Relaxed surfaces of Ti7N13Si4 (R-3m)

Miller indices refer to the conventional cell with roughly a = 3.0 Å, c = 95.6 Å. A slab's termination, or an adsorbate's site, needn't be the most stable one. Unless it was free, the lattice is the bulk crystal's, which may come from another functional.

A (0001) slab (13 N, 4 Si and 7 Ti atoms), relaxed in PBEsol with the first 16 atoms held:
24
Lattice="2.9457 0 0 -1.4729 2.5511 0 0 0 43.344" pbc="T T F"
N 0 0 11.924
Ti 0 1.701 13.139
N 1.473 0.85 14.366
Ti 0 0 15.593
N 0 1.701 16.808
Ti 1.473 0.85 18.033
N 0 0 19.146
Si 0 0 20.889
N 0 1.701 21.382
N 0 0 24.4
Si 0 1.701 24.89
N 0 1.701 26.634
Ti 1.473 0.85 27.745
N 0 0 28.971
Ti 0 1.701 30.197
N 1.473 0.85 31.424
N 0 0 7.349
Si 0 1.701 7.844
N 0 1.701 9.587
Ti 1.473 0.85 10.699
Ti 0 0 32.649
N 0 1.701 33.759
Si 0 1.701 35.503
N 1.473 0.85 35.996
